Relaxed structures from a DFT study of the reaction N-H* + SiMe3(NMe2) → N-SiMe3* + HNMe2 (first ligand exchange) on AlN(10-10), with one NH2 on each top Al and one H on each top N

They can include metastable forms and reference structures, such as a clean host or a free molecule. Learned potentials proposed many of the starting structures, and made any amorphous part.

A slab (Al48C3H44N60Si), relaxed in r2SCAN+rVV10 with the first 72 atoms held:
156
Lattice="10.556 0 0 -4.6852 8.7729 0 0 0 32.5" pbc="T T F"
H 1.182 0.505 6
H 3.919 1.971 6
H 6.657 3.428 6
H -1.161 4.895 6
H 1.577 6.352 6
H 4.315 7.818 6
H 2.739 0.37 6.476
H 5.476 1.83 6.475
H 8.215 3.294 6.476
H 0.396 4.754 6.476
H 3.135 6.218 6.476
H 5.872 7.679 6.476
N 1.778 0.233 6.77
N 4.515 1.695 6.77
N 7.253 3.156 6.771
N -0.566 4.62 6.77
N 2.173 6.081 6.771
N 4.91 7.544 6.77
H 8.093 1.277 7.665
H 0.274 2.738 7.665
H 3.012 4.201 7.665
H 5.75 5.662 7.665
H -2.068 7.125 7.665
H 0.67 8.586 7.665
Al 1.391 0.721 8.49
Al 4.128 2.183 8.49
Al 6.866 3.645 8.49
Al -0.952 5.107 8.49
Al 1.786 6.569 8.49
Al 4.524 8.031 8.49
N 8.298 0.921 8.607
N 0.48 2.384 8.607
N 3.218 3.846 8.607
N 5.956 5.308 8.607
N -1.863 6.77 8.607
N 0.875 8.232 8.607
N 3.023 0.95 9.423
N 5.761 2.412 9.423
N -2.057 3.875 9.423
N 0.681 5.337 9.423
N 3.418 6.799 9.423
N -4.4 8.261 9.423
Al 6.633 0.752 9.457
Al 9.371 2.214 9.457
Al 1.553 3.676 9.457
Al 4.29 5.138 9.457
Al 7.028 6.6 9.457
Al -0.79 8.062 9.457
Al 0.003 0.001 11.213
N 6.924 0.212 11.232
Al 2.741 1.463 11.213
N -0.894 1.674 11.232
Al 5.479 2.925 11.213
N 1.843 3.136 11.232
Al -2.339 4.387 11.213
N 4.581 4.598 11.232
Al 0.398 5.849 11.213
N -3.237 6.06 11.232
Al 3.136 7.311 11.213
N -0.499 7.522 11.232
Al 5.278 0.001 12.131
N 1.648 0.213 12.116
Al 8.016 1.463 12.131
N 4.386 1.676 12.116
Al 0.198 2.925 12.131
N 7.124 3.138 12.116
Al 2.936 4.387 12.131
N -0.694 4.6 12.116
Al 5.673 5.849 12.131
N 2.043 6.062 12.116
Al -2.145 7.311 12.131
N 4.781 7.524 12.116
Al 1.37 0.732 13.905
N 8.293 0.942 13.92
Al 4.107 2.194 13.907
N 0.478 2.407 13.918
Al 6.844 3.655 13.904
N 3.214 3.868 13.919
Al -0.973 5.118 13.906
N 5.952 5.33 13.918
Al 1.763 6.582 13.904
N -1.863 6.795 13.923
Al 4.502 8.042 13.905
N 0.871 8.256 13.92
Al 6.648 0.731 14.825
N 3.015 0.943 14.807
Al -1.168 2.192 14.819
N 5.753 2.405 14.806
Al 1.569 3.657 14.821
N 8.49 3.864 14.8
Al 4.307 5.118 14.821
N 0.673 5.333 14.805
Al -3.511 6.579 14.819
N 3.408 6.791 14.804
Al -0.77 8.045 14.83
N -4.406 8.252 14.8
Al 10.544 0.017 16.576
N 6.923 0.218 16.618
Al 2.72 1.482 16.581
N -0.882 1.679 16.605
Al 5.465 2.946 16.58
N 1.851 3.143 16.609
Al 8.201 4.402 16.576
N 4.59 4.604 16.609
Al 0.376 5.875 16.578
N -3.23 6.06 16.605
Al 3.118 7.335 16.577
N -0.484 7.542 16.627
N 1.653 0.183 17.434
N 4.38 1.669 17.432
N 7.133 3.106 17.434
N -0.691 4.577 17.414
N 2.042 6.043 17.429
N 4.786 7.494 17.416
Al 8.045 1.439 17.545
Al 0.215 2.921 17.538
Al 2.956 4.374 17.536
Al 5.694 5.839 17.54
Al -2.126 7.286 17.542
Al 5.293 0.015 17.574
H 1.433 0.536 18.374
H 4.173 2.044 18.367
H 6.927 3.455 18.378
H -0.907 4.952 18.35
H 1.862 6.338 18.392
H 4.576 7.878 18.35
N 8.5 0.88 19.224
N -1.71 6.714 19.231
N 0.587 2.451 19.262
N 3.331 3.919 19.262
N 6.065 5.349 19.263
N 0.977 8.471 19.349
H 1.961 8.212 19.431
H 9.454 1.077 19.511
H -0.797 7.034 19.547
H 1.541 2.586 19.577
H 4.284 4.083 19.571
H 7.032 5.384 19.563
H 7.898 1.05 20.014
H -0.024 2.715 20.024
H 2.715 4.147 20.03
H 5.496 5.664 20.038
H -2.356 6.907 19.984
H 2.906 0.939 20.057
H 5.94 2.745 20.435
Si 5.205 0.37 20.882
C 3.355 0.646 21.006
C 6.004 2.036 21.266
H -1.855 8.53 21.358
H 7.056 1.962 21.556
H 3.155 1.451 21.716
H 5.482 2.49 22.113
H 0.568 6.989 22.124
H 2.147 7.778 22.163
C 1.069 7.956 22.224
H 0.856 8.343 23.223

A slab (Al48C3H44N60Si), relaxed in r2SCAN+rVV10 with the first 72 atoms held:
156
Lattice="10.556 0 0 -4.6852 8.7729 0 0 0 32.5" pbc="T T F"
H 1.182 0.505 6
H 3.92 1.971 6
H 6.657 3.428 6
H -1.161 4.895 6
H 1.577 6.352 6
H 4.315 7.818 6
H 2.739 0.37 6.476
H 5.476 1.83 6.475
H 8.215 3.294 6.476
H 0.396 4.754 6.476
H 3.135 6.218 6.476
H 5.872 7.679 6.476
N 1.778 0.233 6.77
N 4.515 1.695 6.77
N 7.253 3.156 6.77
N -0.566 4.62 6.77
N 2.173 6.081 6.771
N 4.91 7.544 6.77
H 8.093 1.277 7.665
H 0.274 2.738 7.665
H 3.012 4.201 7.665
H 5.75 5.662 7.665
H -2.068 7.125 7.665
H 0.67 8.586 7.665
Al 1.391 0.721 8.49
Al 4.128 2.183 8.49
Al 6.866 3.645 8.49
Al -0.952 5.107 8.49
Al 1.786 6.569 8.49
Al 4.524 8.031 8.49
N 8.298 0.921 8.608
N 0.48 2.384 8.607
N 3.218 3.846 8.607
N 5.956 5.308 8.607
N -1.863 6.77 8.607
N 0.875 8.232 8.607
N 3.023 0.95 9.423
N 5.761 2.412 9.423
N -2.057 3.875 9.423
N 0.681 5.337 9.423
N 3.418 6.799 9.423
N -4.4 8.261 9.423
Al 6.633 0.752 9.457
Al 9.371 2.214 9.457
Al 1.553 3.676 9.457
Al 4.29 5.138 9.457
Al 7.028 6.6 9.457
Al -0.79 8.062 9.457
Al 0.003 0.001 11.213
N 6.924 0.212 11.232
Al 2.741 1.463 11.213
N -0.894 1.674 11.232
Al 5.479 2.925 11.213
N 1.844 3.136 11.232
Al -2.339 4.387 11.213
N 4.581 4.598 11.232
Al 0.398 5.849 11.213
N -3.237 6.06 11.232
Al 3.136 7.311 11.213
N -0.499 7.522 11.232
Al 5.278 0.001 12.131
N 1.648 0.214 12.116
Al 8.016 1.463 12.131
N 4.386 1.676 12.116
Al 0.198 2.925 12.131
N 7.124 3.138 12.116
Al 2.936 4.387 12.131
N -0.694 4.6 12.116
Al 5.673 5.849 12.131
N 2.043 6.062 12.116
Al -2.145 7.311 12.131
N 4.781 7.524 12.116
Al 1.373 0.733 13.905
N 8.289 0.942 13.923
Al 4.109 2.195 13.907
N 0.475 2.405 13.918
Al 6.846 3.656 13.906
N 3.212 3.868 13.92
Al -0.972 5.12 13.905
N 5.948 5.328 13.919
Al 1.765 6.583 13.904
N -1.866 6.793 13.921
Al 4.504 8.044 13.905
N 0.869 8.255 13.922
Al 6.643 0.729 14.83
N 3.018 0.945 14.807
Al -1.17 2.192 14.818
N 5.756 2.407 14.809
Al 1.566 3.655 14.82
N -2.063 3.867 14.802
Al 4.303 5.117 14.822
N 0.676 5.333 14.804
Al 7.042 6.577 14.819
N 3.411 6.794 14.804
Al -0.775 8.043 14.827
N -4.402 8.255 14.8
Al -0.004 0.022 16.575
N 6.906 0.213 16.629
Al 2.73 1.487 16.581
N 9.661 1.673 16.603
Al 5.47 2.949 16.584
N 1.836 3.134 16.609
Al -2.348 4.408 16.577
N 4.573 4.595 16.611
Al 0.384 5.878 16.576
N 7.309 6.054 16.605
Al 3.126 7.343 16.577
N -0.504 7.529 16.619
N 1.665 0.192 17.432
N 4.396 1.67 17.436
N 7.144 3.117 17.436
N -0.675 4.581 17.421
N 2.056 6.054 17.423
N 4.799 7.505 17.414
Al 8.03 1.438 17.538
Al 0.198 2.904 17.541
Al 2.93 4.368 17.535
Al 5.669 5.829 17.54
Al -2.147 7.28 17.54
Al 0.579 8.764 17.581
H 1.493 0.555 18.377
H 4.204 2.042 18.375
H 6.964 3.496 18.375
H -0.872 4.962 18.357
H 1.895 6.378 18.381
H 4.615 7.891 18.351
N 8.283 0.769 19.224
N -1.951 6.621 19.231
N 0.391 2.32 19.265
N 3.072 3.816 19.265
N 5.853 5.248 19.261
N 0.637 8.228 19.338
H 0.173 7.319 19.392
H 7.561 0.115 19.509
H -2.629 5.917 19.509
H -0.195 1.544 19.553
H 2.411 3.11 19.574
H 5.231 4.511 19.573
H 8.445 1.38 20.013
H 0.432 2.971 20.038
H 3.231 4.458 20.029
H 5.969 5.893 20.031
H -1.801 7.23 20.021
H 6.454 2.283 20.382
H 4.706 2.474 20.536
Si 5.327 0.109 20.944
C 5.579 1.96 20.948
H 2.849 0.256 21.309
H 2.97 8.22 21.632
C -0.987 8.587 21.839
H 5.704 2.307 21.978
H 1.796 6.956 21.991
H -1.196 7.527 22.007
C 1.954 8.039 21.992
H 3.742 0.286 22.825
H 1.905 8.374 23.032

A slab (Al48C3H44N60Si), relaxed in r2SCAN+rVV10 with the first 72 atoms held:
156
Lattice="10.556 0 0 -4.6852 8.7729 0 0 0 32.5" pbc="T T F"
H 1.182 0.505 6
H 3.919 1.971 6
H 6.657 3.428 6
H -1.161 4.895 6
H 1.577 6.352 6
H 4.315 7.818 6
H 2.739 0.37 6.476
H 5.476 1.83 6.475
H 8.215 3.294 6.476
H 0.396 4.754 6.476
H 3.135 6.218 6.476
H 5.872 7.679 6.476
N 1.778 0.233 6.77
N 4.515 1.695 6.77
N 7.253 3.156 6.771
N -0.566 4.62 6.77
N 2.173 6.081 6.771
N 4.91 7.544 6.77
H 8.093 1.277 7.665
H 0.274 2.738 7.665
H 3.012 4.201 7.665
H 5.75 5.662 7.665
H -2.068 7.125 7.665
H 0.67 8.586 7.665
Al 1.391 0.721 8.49
Al 4.128 2.183 8.49
Al 6.866 3.645 8.49
Al -0.952 5.107 8.49
Al 1.786 6.569 8.49
Al 4.524 8.031 8.49
N 8.298 0.921 8.607
N 0.48 2.384 8.607
N 3.218 3.846 8.607
N 5.956 5.308 8.607
N -1.863 6.77 8.607
N 0.875 8.232 8.607
N 3.023 0.95 9.423
N 5.761 2.412 9.423
N -2.057 3.875 9.423
N 0.681 5.337 9.423
N 3.418 6.799 9.423
N -4.4 8.261 9.423
Al 6.633 0.752 9.457
Al 9.371 2.214 9.457
Al 1.553 3.676 9.457
Al 4.29 5.138 9.457
Al 7.028 6.6 9.457
Al -0.79 8.062 9.457
Al 0.003 0.001 11.213
N 6.924 0.212 11.232
Al 2.741 1.463 11.213
N -0.894 1.674 11.232
Al 5.479 2.925 11.213
N 1.843 3.136 11.232
Al -2.339 4.387 11.213
N 4.581 4.598 11.232
Al 0.398 5.849 11.213
N -3.237 6.06 11.232
Al 3.136 7.311 11.213
N -0.499 7.522 11.232
Al 5.278 0.001 12.131
N 1.648 0.213 12.116
Al 8.016 1.463 12.131
N 4.386 1.676 12.116
Al 0.198 2.925 12.131
N 7.124 3.138 12.116
Al 2.936 4.387 12.131
N -0.694 4.6 12.116
Al 5.673 5.849 12.131
N 2.043 6.062 12.116
Al -2.145 7.311 12.131
N 4.781 7.524 12.116
Al 1.37 0.732 13.905
N 8.293 0.943 13.92
Al 4.107 2.194 13.907
N 0.478 2.407 13.918
Al 6.844 3.655 13.904
N 3.214 3.869 13.919
Al -0.973 5.119 13.906
N 5.952 5.33 13.918
Al 1.763 6.582 13.904
N -1.863 6.795 13.923
Al 4.502 8.042 13.905
N 0.871 8.256 13.921
Al 6.648 0.731 14.825
N 3.014 0.943 14.807
Al -1.168 2.193 14.819
N 5.753 2.405 14.805
Al 1.569 3.658 14.821
N 8.49 3.865 14.8
Al 4.307 5.119 14.821
N 0.673 5.333 14.805
Al -3.511 6.579 14.819
N 3.407 6.791 14.804
Al -0.77 8.045 14.83
N -4.406 8.252 14.8
Al 10.544 0.017 16.575
N 6.923 0.218 16.617
Al 2.719 1.482 16.581
N -0.882 1.679 16.604
Al 5.464 2.947 16.579
N 1.85 3.143 16.61
Al 8.201 4.402 16.576
N 4.589 4.605 16.609
Al 0.376 5.875 16.579
N -3.23 6.061 16.605
Al 3.118 7.336 16.578
N -0.484 7.542 16.628
N 1.652 0.183 17.433
N 4.38 1.669 17.43
N 7.132 3.106 17.433
N -0.691 4.577 17.415
N 2.043 6.044 17.431
N 4.786 7.495 17.417
Al 8.045 1.44 17.543
Al 0.214 2.92 17.538
Al 2.956 4.374 17.538
Al 5.694 5.839 17.541
Al -2.126 7.286 17.542
Al 5.293 0.016 17.574
H 1.431 0.536 18.373
H 4.174 2.046 18.365
H 6.926 3.456 18.377
H -0.907 4.95 18.351
H 1.863 6.345 18.392
H 4.577 7.876 18.352
N 8.497 0.883 19.224
N -1.712 6.714 19.232
N 0.586 2.445 19.262
N 3.334 3.912 19.261
N 6.065 5.348 19.263
N 0.98 8.475 19.348
H 1.971 8.24 19.429
H 9.454 1.075 19.506
H -0.797 7.028 19.547
H 1.54 2.571 19.577
H 4.286 4.078 19.572
H 7.032 5.389 19.563
H 2.911 0.93 20.024
H 7.9 1.075 20.013
H -0.023 2.71 20.025
H 2.715 4.123 20.032
H 5.493 5.659 20.037
H -2.356 6.913 19.985
H 5.964 2.73 20.486
Si 5.196 0.358 20.884
C 3.348 0.66 20.985
C 6.017 2.005 21.304
H -1.875 8.559 21.355
H 7.066 1.909 21.596
H 3.147 1.486 21.671
H 0.52 6.956 22.091
H 5.498 2.449 22.159
H 2.099 7.739 22.187
C 1.021 7.919 22.22
H 0.781 8.292 23.219
